Relaxed structures from a DFT study of an O vacancy near the interface of amorphous HfO2 on amorphous InGaZn4O7

They can include metastable forms and reference structures, such as a clean host or a free molecule. Learned potentials proposed many of the starting structures, and made any amorphous part.

A reaction's end (Ga11H2Hf40In11O156Zn44), relaxed in r2SCAN:
264
Lattice="11 0 0 0 11 0 0 0 26.5684" pbc="T T T"
O 4.446 8.56 0.06
O 10.997 7.101 0.489
O 2.988 6.41 0.596
In 1.454 2.491 0.865
O 6.827 8.948 0.907
O 9.796 9.459 0.884
Zn 7.397 7.074 1.077
O 1.954 9.967 1.136
O 6.205 5.536 1.259
Zn 0.128 10.787 1.268
Zn 5.939 1.75 1.394
Zn 2.967 8.332 1.449
O 1.312 4.453 1.469
O 5.231 10.919 1.532
In 8.023 10.472 1.669
Zn 4.467 5.958 1.973
Zn 3.392 0.054 2.142
O 10.868 1.565 2.076
Zn 10.192 7.858 2.175
O 7.805 1.414 2.349
O 5.374 3.244 2.45
O 2.632 1.81 2.454
O 8.908 4.111 2.644
Zn 5.604 9.076 2.57
Zn 6.927 4.333 2.674
O 8.449 7.216 2.722
Ga 9.289 2.354 2.835
O 4.259 7.767 2.825
Zn 1.482 5.165 3.231
O 3.474 5.394 3.573
O 0.132 6.523 3.59
O 7.073 9.921 3.601
In 3.772 3.195 3.721
Zn 1.005 1.846 3.763
O 10.297 9.192 3.867
O 4.01 10.547 3.972
In 9.043 5.707 4.103
Zn 5.812 0.244 4.367
O 1.746 3.527 4.416
O 9.976 1.881 4.547
O 2.214 8.355 4.485
O 7.085 4.876 4.575
Ga 3.606 6.993 4.63
Zn 8.272 8.769 4.593
Ga 0.43 7.958 4.735
Zn 10.194 10.942 4.744
O 5.077 2.057 4.987
O 1.292 0.283 5.088
Ga 2.765 10.012 5.16
Zn 6.421 3.355 5.487
O 5.097 7.39 5.632
O 8.308 7.181 5.651
O 10.092 4.969 5.83
Zn 1.089 4.688 5.91
Zn 9.598 3.084 6.135
Zn 6.547 6.135 6.078
O 8.91 10.327 6.077
O 2.448 6.107 6.192
O 6.031 10.845 6.361
O 0.141 7.93 6.546
Ga 1.211 1.354 6.645
Zn 4.712 1.329 6.75
O 7.805 2.406 6.723
Zn 5.399 8.974 6.694
Ga 7.724 0.488 6.905
O 0.505 3.013 6.928
O 5.383 4.498 6.86
O 3.312 9.444 6.864
In 9.508 6.561 7.311
O 2.888 1.097 7.367
Zn 10.272 9.563 7.364
Zn 3.735 5.281 7.46
Zn 2.031 7.679 7.523
O 0.073 0.345 7.697
O 7.679 5.507 7.933
O 6.385 8.325 8.295
In 6.632 3.634 8.399
Ga 2.708 10.454 8.448
O 5.246 2.015 8.509
O 7.742 0.266 8.727
Zn 0.676 3.882 8.724
O 10.716 5.562 8.742
O 9.439 8.389 8.729
O 3.49 6.898 8.813
O 1.462 9.115 8.814
O 2.639 4.147 8.856
Zn 3.347 2.362 9.203
Ga 0.275 0.934 9.446
Zn 4.669 8.345 9.362
Zn 5.815 0.51 9.561
In 6.77 6.437 9.558
O 4.246 10.244 9.567
O 2.086 0.779 9.809
In 7.737 9.332 9.757
O 10.76 2.609 9.885
O 5.359 4.904 10.023
In 10.942 8.929 10.28
Zn 8.306 1.383 10.399
O 7.394 3.133 10.424
In 3.301 5.498 10.417
O 10.147 10.886 10.401
Ga 10.304 5.897 10.474
O 6.093 8.005 10.8
O 8.448 6.123 10.884
O 4.044 2.148 11.075
O 0.562 7.11 11.076
O 6.959 10.998 11.092
Zn 5.586 3.371 11.34
In 3.405 0.028 11.487
O 8.946 8.864 11.493
Zn 8.43 4.277 11.653
Zn 10.821 2.64 11.84
O 10.433 4.568 11.782
O 1.663 9.836 11.919
O 2.281 4.619 12.104
O 3.744 6.891 12.102
Zn 2.113 7.975 12.082
Zn 9.35 10.642 12.21
O 9.115 1.639 12.292
Zn 2.751 2.697 12.472
Zn 8.275 7.379 12.518
Ga 5.206 7.983 12.453
O 4.727 9.754 12.577
Zn 6.385 10.803 12.924
Zn 0.617 5.533 13.053
O 1.008 1.832 13.178
O 5.169 4.038 13.158
O 6.494 7.084 13.447
O 3.755 0.983 13.48
Zn 3.554 5.22 13.534
Zn 1.047 10.84 13.544
O 8.202 4.155 13.608
O 1.379 7.28 13.734
O 6.566 1.631 13.786
Ga 8.283 2.311 13.835
O 9.523 6.724 13.885
O 10.201 10.055 13.859
Zn 6.479 5.117 14.023
Zn 10.705 8.198 14.283
O 7.138 9.64 14.32
O 2.999 3.265 14.467
Zn 4.06 10.366 14.64
Hf 4.853 2.285 14.677
O 0.004 4.39 14.7
O 4.465 8.407 14.853
O 2.072 10.021 15.031
Hf 1.166 2.823 15.087
O 9.292 1.559 15.176
Hf 9.289 5.327 15.339
O 3.141 5.937 15.325
Hf 2.525 7.869 15.381
Hf 8.735 10.397 15.365
Hf 6.48 7.922 15.524
O 7.272 5.977 15.644
O 5.229 3.871 15.971
O 4.786 0.777 16.072
O 0.599 7.944 16.12
O 8.45 8.414 16.118
O 0.828 1.317 16.302
O 8.24 3.831 16.268
O 7.552 0.485 16.603
O 10.264 10.064 16.594
O 1.962 3.55 16.87
Hf 3.529 4.819 16.97
O 5.3 6.546 17.013
Hf 1.288 10.395 17.012
O 5.875 9.097 17.094
Hf 8.78 2.106 17.204
O 9.794 6.07 17.158
O 2.82 8.801 17.241
Hf 6.639 4.737 17.38
Hf 10.064 8.087 17.412
Hf 5.839 0.073 17.705
O 10.28 3.537 18.072
Hf 4.415 7.938 18.203
O 7.254 2.837 18.315
O 2.968 6.21 18.326
O 2.041 0.599 18.423
O 10.108 1.038 18.355
Hf 0.973 2.294 18.379
O 4.899 4.269 18.458
O 0.293 9.399 18.648
O 7.68 5.854 18.794
O 8.739 8.659 18.913
O 4.622 9.893 18.999
O 7.434 0.214 19.07
O 5.09 1.479 19.228
Hf 9.585 5.117 19.181
O 2.26 3.725 19.35
O 0.326 6.84 19.375
Hf 9.34 10.601 19.564
O 5.606 7.413 19.817
Hf 4.181 3.218 20.016
Hf 1.857 5.626 20.062
Hf 7.643 7.634 20.238
Hf 7.165 1.961 20.299
Hf 1.107 8.731 20.343
O 8.607 3.64 20.365
O 0.544 2.024 20.466
O 2.796 7.537 20.57
Hf 4.311 10.946 20.618
O 10.904 4.662 20.753
O 8.929 1.088 20.873
O 9.025 6.441 20.946
O 2.387 10.206 21.033
O 10.898 10.339 21.04
O 5.871 3.397 21.095
O 3.339 1.682 21.186
O 3.56 4.949 21.235
O 8.355 9.497 21.291
O 6.11 0.507 21.45
Hf 9.95 2.724 21.534
Hf 4.683 7.336 21.663
Hf 1.544 0.903 21.816
O 4.74 9.393 21.909
O 6.729 7.949 22.129
O 0.19 8.069 22.078
O 1.388 5.831 22.338
Hf 10.193 5.814 22.468
O 5.778 5.861 22.603
O 7.82 2.507 22.669
Hf 6.598 9.999 22.686
Hf 9.846 9.877 22.756
O 10.774 1.103 22.942
O 1.75 2.944 22.945
Hf 6.509 4.035 22.954
Hf 2.872 4.503 23.109
O 10.316 3.88 23.199
O 8.289 5.415 23.413
O 3.555 7.284 23.354
O 4.596 3.441 23.615
Hf 1.497 7.53 23.562
O 8.283 10.864 23.571
O 8.955 8.156 23.66
O 2.27 0.5 23.81
Hf 7.149 7.037 24.027
O 5.722 0.534 24.224
O 0.139 9.438 24.42
Hf 0.437 2.317 24.541
O 10.949 6.583 24.477
O 6.199 8.879 24.499
Hf 7.685 1.499 24.651
Hf 4.062 1.808 24.826
O 2.432 5.617 24.792
Zn 9.137 4.11 24.901
O 7.18 3.559 24.963
O 9.485 2.048 25.129
O 5.66 6.07 25.189
O 2.239 8.361 25.249
H 8.414 9.539 25.166
Hf 3.961 7.071 25.449
O 2.352 2.745 25.527
Hf 1.922 10.359 25.464
Hf 9.889 8.071 25.6
O 10.995 4.026 25.742
H 8.68 9.796 25.821
O 3.755 0.059 25.891
O 8.263 6.973 25.852
O 0.688 0.835 26.124
Hf 5.632 10.138 26.094
O 5.115 2.551 26.291
Zn 5.932 4.357 26.278
O 7.285 0.429 26.364
Hf 1.106 5.582 26.409

A reaction's end (Ga11H2Hf40In11O156Zn44), relaxed in r2SCAN:
264
Lattice="11 0 0 0 11 0 0 0 26.5684" pbc="T T T"
O 4.485 8.536 0.128
O 10.944 7.105 0.563
O 2.974 6.459 0.658
In 1.477 2.491 0.839
O 6.791 8.978 0.96
O 9.646 9.495 0.998
Zn 0.151 10.693 0.996
Zn 7.377 7.125 1.091
O 6.201 5.56 1.283
O 1.993 10.009 1.295
Zn 5.884 1.825 1.414
Zn 2.937 8.364 1.422
O 1.299 4.454 1.469
In 7.966 10.553 1.633
O 5.249 10.983 1.575
O 10.868 1.541 2.033
Zn 4.453 5.995 1.977
Zn 3.388 0.079 2.132
Zn 10.143 7.902 2.168
O 7.778 1.487 2.338
O 2.643 1.856 2.471
Zn 5.572 9.117 2.544
O 5.386 3.289 2.558
O 8.923 4.126 2.672
Zn 6.948 4.372 2.672
Ga 9.319 2.358 2.768
O 8.412 7.233 2.805
O 4.256 7.79 2.88
Zn 1.469 5.161 3.212
O 3.449 5.418 3.609
O 7.061 9.956 3.623
Zn 0.995 1.825 3.704
In 3.737 3.218 3.734
O 0.121 6.489 3.667
O 10.267 9.16 3.932
O 3.991 10.579 4.006
In 9.059 5.695 4.126
Zn 5.79 0.246 4.369
O 1.721 3.512 4.446
Zn 8.227 8.664 4.441
O 9.962 1.874 4.519
O 7.098 4.88 4.609
Ga 3.622 7.042 4.6
O 2.194 8.352 4.558
Zn 10.141 10.936 4.705
Ga 0.411 7.942 4.772
O 5.039 2.063 5.018
O 1.274 0.293 5.091
Ga 2.741 10.028 5.163
Zn 6.378 3.362 5.455
O 8.286 7.19 5.681
O 5.053 7.379 5.711
Zn 1.057 4.683 5.917
O 10.059 4.953 5.872
Zn 9.572 3.061 6.1
Zn 6.538 6.144 6.081
O 8.913 10.408 6.113
O 2.387 6.094 6.261
O 6.012 10.853 6.385
Ga 1.188 1.349 6.638
O 0.108 7.933 6.584
O 7.772 2.426 6.73
Zn 5.378 8.989 6.727
Zn 4.682 1.313 6.758
Ga 7.696 0.508 6.927
O 0.465 2.99 6.939
O 5.361 4.504 6.862
O 3.297 9.484 6.877
In 9.48 6.567 7.326
O 2.864 1.132 7.388
Zn 10.208 9.57 7.355
Zn 3.726 5.307 7.464
Zn 2.008 7.669 7.545
O 0.127 0.295 7.725
O 7.641 5.524 7.966
O 6.361 8.346 8.334
In 6.597 3.655 8.399
O 5.241 2.024 8.5
Ga 2.681 10.462 8.456
O 7.723 0.279 8.744
Zn 0.661 3.881 8.726
O 10.686 5.553 8.737
O 9.407 8.396 8.741
O 3.511 6.901 8.84
O 2.623 4.154 8.869
O 1.489 9.085 8.853
Zn 3.332 2.367 9.2
Zn 4.65 8.363 9.435
Ga 0.268 0.93 9.459
Zn 5.789 0.541 9.591
In 6.748 6.461 9.593
O 4.232 10.263 9.562
O 2.076 0.782 9.825
In 7.712 9.347 9.79
O 10.745 2.603 9.876
O 5.36 4.896 10.006
In 10.934 8.937 10.285
Zn 8.295 1.371 10.421
O 7.386 3.129 10.39
In 3.309 5.499 10.434
O 10.13 10.884 10.401
Ga 10.29 5.901 10.471
O 6.077 8.003 10.845
O 8.438 6.121 10.875
O 4.06 2.139 11.047
O 0.549 7.112 11.05
O 6.935 0.002 11.094
Zn 5.591 3.366 11.347
In 3.385 0.024 11.498
O 8.94 8.867 11.491
Zn 8.42 4.27 11.638
Zn 10.806 2.634 11.845
O 10.427 4.557 11.751
O 1.64 9.822 11.891
O 2.284 4.609 12.075
O 3.737 6.903 12.07
Zn 2.101 7.97 12.079
Zn 9.367 10.634 12.24
O 9.098 1.625 12.285
Zn 2.752 2.681 12.453
Zn 8.278 7.388 12.534
O 4.737 9.773 12.534
Ga 5.178 7.987 12.555
Zn 6.386 10.803 12.947
O 1.01 1.81 13.131
O 5.151 4.048 13.127
Zn 0.574 5.528 13.06
O 6.524 7.057 13.437
O 3.739 0.974 13.456
O 8.176 4.126 13.559
Zn 3.51 5.177 13.571
Zn 1.048 10.831 13.553
O 1.397 7.241 13.713
O 6.545 1.641 13.761
O 9.565 6.686 13.834
Ga 8.274 2.291 13.855
O 10.223 10.018 13.858
Zn 6.461 5.095 14.024
Zn 10.722 8.162 14.322
O 7.19 9.621 14.284
O 2.986 3.248 14.411
O 10.985 4.343 14.647
Zn 4.068 10.355 14.638
Hf 4.837 2.289 14.682
O 4.502 8.36 14.714
O 2.094 9.98 14.982
Hf 1.167 2.801 15.081
O 9.309 1.517 15.154
Hf 9.281 5.294 15.312
O 3.143 5.899 15.354
Hf 2.559 7.836 15.363
Hf 8.77 10.344 15.396
Hf 6.524 7.894 15.531
O 7.28 5.939 15.616
O 4.788 0.762 16.037
O 5.193 3.866 15.956
O 0.647 7.879 16.104
O 8.481 8.363 16.111
O 0.843 1.261 16.231
O 8.234 3.774 16.2
O 7.578 0.454 16.596
O 10.316 9.991 16.596
O 1.967 3.524 16.837
O 5.329 6.571 16.98
O 5.884 9.119 17.036
Hf 1.333 10.38 16.994
Hf 3.502 4.827 17.061
O 9.799 6.026 17.085
Hf 8.805 2.088 17.199
O 2.902 8.818 17.157
Hf 6.657 4.711 17.368
Hf 10.157 8.011 17.463
Hf 5.854 0.097 17.705
O 10.285 3.512 18.028
Hf 4.465 7.955 18.183
O 10.145 1.004 18.335
O 7.265 2.824 18.281
O 2.074 0.623 18.369
Hf 0.978 2.29 18.403
O 3.005 6.287 18.36
O 4.922 4.279 18.457
O 0.424 9.337 18.618
O 7.704 5.825 18.713
O 8.805 8.658 18.914
O 4.653 9.91 18.974
O 7.438 0.227 19.069
Hf 9.6 5.125 19.149
O 5.095 1.504 19.204
O 0.241 6.748 19.198
O 2.28 3.798 19.289
Hf 9.332 10.615 19.596
O 5.651 7.447 19.807
Hf 4.182 3.252 20.047
Hf 1.807 5.649 20.109
Hf 7.183 1.991 20.299
O 8.635 3.639 20.321
Hf 7.679 7.701 20.285
Hf 1.097 8.801 20.39
O 0.576 2.051 20.463
Hf 4.312 10.979 20.59
O 10.916 4.704 20.747
O 2.727 7.554 20.674
O 8.944 1.126 20.861
O 8.96 6.393 20.941
O 2.39 10.259 20.969
O 10.883 10.365 21.04
O 3.324 1.711 21.14
O 5.884 3.407 21.101
O 3.579 4.986 21.211
O 8.365 9.508 21.279
O 6.098 0.539 21.439
Hf 9.97 2.775 21.546
Hf 4.722 7.331 21.654
Hf 1.548 0.904 21.858
O 0.075 7.885 21.916
O 4.712 9.403 21.887
O 6.738 8.003 22.171
O 1.405 5.835 22.351
Hf 10.208 5.922 22.471
O 5.864 5.872 22.55
O 7.875 2.568 22.652
Hf 6.556 10.051 22.711
Hf 9.867 9.894 22.836
O 1.766 3.063 22.923
O 10.8 1.201 22.952
Hf 6.531 4.054 22.972
Hf 2.918 4.591 23.14
O 10.339 3.95 23.195
O 3.628 7.13 23.334
Hf 1.594 7.644 23.441
O 8.335 5.477 23.494
O 0.902 9.613 23.528
O 8.24 10.929 23.477
O 4.626 3.468 23.625
O 9.028 8.172 23.674
O 2.449 0.739 23.776
Hf 7.182 7.09 24.07
O 5.723 0.575 24.225
Hf 0.479 2.455 24.516
O 0.073 6.797 24.505
O 6.154 8.905 24.514
Hf 7.744 1.494 24.653
Hf 4.061 1.836 24.827
Zn 9.133 4.145 24.884
O 2.485 5.608 24.876
H 9.887 10.006 24.872
O 7.178 3.55 24.965
O 9.518 2.106 25.138
O 2.429 8.407 25.145
O 5.705 6.078 25.182
Hf 1.919 10.372 25.253
O 2.378 2.856 25.531
Hf 3.975 7.067 25.469
Hf 9.913 8.215 25.61
O 10.976 4.129 25.73
O 3.746 0.061 25.892
O 8.245 7.14 25.907
O 0.779 0.912 26.052
H 0.458 9.383 26.065
Hf 5.611 10.148 26.094
O 7.304 0.387 26.318
Zn 5.928 4.378 26.258
O 5.093 2.603 26.359
Hf 1.09 5.65 26.42

A reaction's end (Ga11H2Hf40In11O156Zn44), relaxed in r2SCAN:
264
Lattice="11 0 0 0 11 0 0 0 26.5684" pbc="T T T"
O 4.449 8.564 0.061
O 0 7.106 0.489
O 2.991 6.414 0.597
In 1.457 2.495 0.866
O 6.83 8.953 0.908
O 9.799 9.463 0.884
Zn 7.4 7.079 1.077
O 1.957 9.972 1.136
O 6.208 5.541 1.26
Zn 0.131 10.791 1.269
Zn 5.942 1.755 1.395
Zn 2.97 8.337 1.449
O 1.315 4.458 1.469
O 5.234 10.923 1.533
In 8.027 10.477 1.67
Zn 4.47 5.963 1.973
Zn 3.395 0.059 2.143
O 10.871 1.57 2.076
Zn 10.194 7.863 2.175
O 7.808 1.419 2.35
O 2.635 1.814 2.454
O 5.377 3.249 2.45
O 8.912 4.116 2.644
Zn 5.608 9.081 2.57
Zn 6.929 4.338 2.674
O 8.452 7.22 2.721
Ga 9.292 2.359 2.836
O 4.262 7.772 2.826
Zn 1.485 5.17 3.232
O 3.477 5.399 3.574
O 0.135 6.528 3.59
O 7.076 9.926 3.602
In 3.775 3.2 3.722
Zn 1.008 1.851 3.763
O 10.3 9.197 3.867
O 4.013 10.552 3.972
In 9.046 5.712 4.104
Zn 5.815 0.249 4.368
O 1.749 3.532 4.416
O 9.979 1.885 4.547
O 2.217 8.36 4.486
O 7.088 4.881 4.575
Ga 3.609 6.998 4.631
Zn 8.275 8.776 4.595
Ga 0.433 7.963 4.735
Zn 10.198 10.947 4.745
O 5.08 2.062 4.987
O 1.296 0.288 5.088
Ga 2.768 10.017 5.16
Zn 6.424 3.36 5.487
O 5.1 7.395 5.632
O 8.311 7.186 5.651
O 10.096 4.974 5.83
Zn 1.092 4.693 5.91
Zn 9.602 3.089 6.135
Zn 6.55 6.14 6.078
O 8.913 10.332 6.077
O 2.452 6.112 6.192
O 6.035 10.85 6.362
O 0.145 7.935 6.546
Ga 1.214 1.359 6.645
O 7.809 2.411 6.724
Zn 5.402 8.979 6.694
Zn 4.715 1.334 6.75
Ga 7.728 0.493 6.906
O 0.509 3.018 6.928
O 5.386 4.503 6.86
O 3.315 9.449 6.865
In 9.511 6.565 7.311
O 2.891 1.102 7.367
Zn 10.276 9.568 7.365
Zn 3.739 5.286 7.461
Zn 2.034 7.684 7.523
O 0.076 0.35 7.698
O 7.683 5.512 7.933
O 6.388 8.329 8.295
In 6.635 3.639 8.399
Ga 2.712 10.459 8.448
O 5.25 2.02 8.509
O 7.746 0.271 8.727
Zn 0.679 3.887 8.725
O 10.719 5.567 8.742
O 9.442 8.393 8.729
O 3.493 6.904 8.814
O 1.464 9.12 8.813
O 2.642 4.152 8.856
Zn 3.35 2.366 9.203
Ga 0.278 0.939 9.447
Zn 4.672 8.35 9.362
Zn 5.818 0.515 9.562
In 6.774 6.442 9.558
O 4.25 10.248 9.568
O 2.09 0.784 9.809
In 7.74 9.336 9.757
O 10.763 2.614 9.885
O 5.362 4.909 10.023
In 10.946 8.934 10.28
Zn 8.309 1.388 10.4
O 7.398 3.138 10.424
In 3.304 5.503 10.418
O 10.15 10.891 10.401
Ga 10.308 5.902 10.474
O 6.096 8.01 10.8
O 8.451 6.128 10.884
O 6.963 0.002 11.092
O 4.047 2.153 11.075
O 0.566 7.115 11.076
Zn 5.589 3.376 11.34
In 3.409 0.033 11.487
O 8.949 8.868 11.494
Zn 8.434 4.282 11.653
Zn 10.825 2.645 11.84
O 10.436 4.573 11.782
O 1.667 9.841 11.919
O 2.285 4.624 12.105
O 3.747 6.896 12.103
Zn 2.116 7.98 12.083
Zn 9.352 10.646 12.21
O 9.118 1.644 12.293
Zn 2.754 2.702 12.472
Zn 8.278 7.384 12.518
Ga 5.21 7.988 12.453
O 4.73 9.759 12.577
Zn 6.388 10.808 12.925
Zn 0.62 5.538 13.053
O 1.012 1.837 13.179
O 5.173 4.043 13.158
O 6.497 7.089 13.447
O 3.759 0.988 13.48
Zn 3.558 5.225 13.534
Zn 1.05 10.845 13.544
O 8.205 4.16 13.608
O 1.383 7.285 13.734
O 6.569 1.636 13.787
Ga 8.287 2.316 13.835
O 9.526 6.73 13.885
O 10.205 10.06 13.859
Zn 6.483 5.122 14.023
Zn 10.708 8.204 14.282
O 7.141 9.646 14.32
O 3.002 3.27 14.467
Zn 4.064 10.371 14.641
Hf 4.856 2.291 14.678
O 0.007 4.396 14.7
O 4.468 8.412 14.854
O 2.075 10.026 15.032
Hf 1.169 2.828 15.087
O 9.295 1.564 15.177
Hf 9.292 5.332 15.339
O 3.145 5.942 15.325
Hf 2.528 7.874 15.382
Hf 8.738 10.402 15.365
Hf 6.483 7.927 15.524
O 7.275 5.982 15.644
O 5.232 3.876 15.971
O 4.789 0.782 16.072
O 0.602 7.949 16.12
O 8.453 8.419 16.118
O 0.831 1.322 16.303
O 8.243 3.836 16.268
O 7.556 0.49 16.604
O 10.268 10.069 16.594
O 1.964 3.556 16.871
Hf 3.531 4.824 16.97
O 5.303 6.551 17.013
Hf 1.291 10.4 17.012
O 5.879 9.102 17.095
Hf 8.783 2.111 17.204
O 9.797 6.075 17.158
O 2.823 8.806 17.241
Hf 6.643 4.742 17.38
Hf 10.067 8.092 17.412
Hf 5.842 0.078 17.705
O 10.283 3.542 18.073
Hf 4.418 7.943 18.203
O 7.256 2.843 18.315
O 2.972 6.215 18.326
O 2.044 0.604 18.424
O 10.112 1.043 18.355
Hf 0.976 2.299 18.379
O 4.902 4.274 18.458
O 0.296 9.404 18.648
O 7.683 5.859 18.794
O 8.742 8.664 18.914
O 4.625 9.898 19
O 7.438 0.219 19.07
O 5.093 1.484 19.229
Hf 9.588 5.123 19.181
O 2.264 3.73 19.351
O 0.329 6.845 19.375
Hf 9.343 10.607 19.564
O 5.61 7.418 19.817
Hf 4.184 3.223 20.016
Hf 1.86 5.631 20.062
Hf 7.646 7.639 20.238
Hf 7.169 1.966 20.299
Hf 1.11 8.736 20.343
O 8.611 3.645 20.365
O 0.547 2.03 20.466
O 2.799 7.542 20.57
Hf 4.314 10.951 20.618
O 10.907 4.667 20.753
O 8.932 1.093 20.873
O 9.028 6.446 20.946
O 2.39 10.212 21.033
O 10.901 10.344 21.04
O 5.874 3.402 21.096
O 3.342 1.687 21.186
O 3.563 4.954 21.235
O 8.358 9.502 21.291
O 6.113 0.512 21.45
Hf 9.953 2.73 21.534
Hf 4.686 7.342 21.664
Hf 1.547 0.908 21.817
O 4.743 9.398 21.909
O 6.732 7.954 22.129
O 0.193 8.074 22.078
O 1.391 5.836 22.339
Hf 10.195 5.819 22.468
O 5.781 5.866 22.603
O 7.822 2.512 22.669
Hf 6.601 10.004 22.687
Hf 9.85 9.881 22.755
O 10.777 1.108 22.942
O 1.753 2.949 22.945
Hf 6.512 4.04 22.954
Hf 2.875 4.508 23.11
O 10.319 3.886 23.199
O 8.292 5.42 23.413
O 3.558 7.289 23.354
O 4.599 3.446 23.615
Hf 1.5 7.535 23.563
O 8.286 10.868 23.571
O 8.958 8.161 23.66
O 2.273 0.505 23.81
Hf 7.152 7.043 24.028
O 5.726 0.539 24.224
O 0.142 9.442 24.419
Hf 0.44 2.322 24.541
O 10.952 6.588 24.477
O 6.202 8.884 24.499
Hf 7.688 1.504 24.652
Hf 4.066 1.813 24.827
O 2.435 5.622 24.792
Zn 9.14 4.115 24.901
O 7.182 3.564 24.963
O 9.488 2.053 25.129
O 5.663 6.074 25.19
O 2.242 8.365 25.25
H 8.42 9.549 25.164
Hf 3.963 7.076 25.45
O 2.355 2.749 25.527
Hf 1.925 10.364 25.465
Hf 9.892 8.076 25.6
O 10.998 4.031 25.742
H 8.683 9.799 25.823
O 3.758 0.064 25.891
O 8.266 6.978 25.852
O 0.691 0.84 26.125
Hf 5.636 10.142 26.094
O 5.118 2.555 26.291
Zn 5.935 4.362 26.279
O 7.288 0.434 26.365
Hf 1.108 5.587 26.41
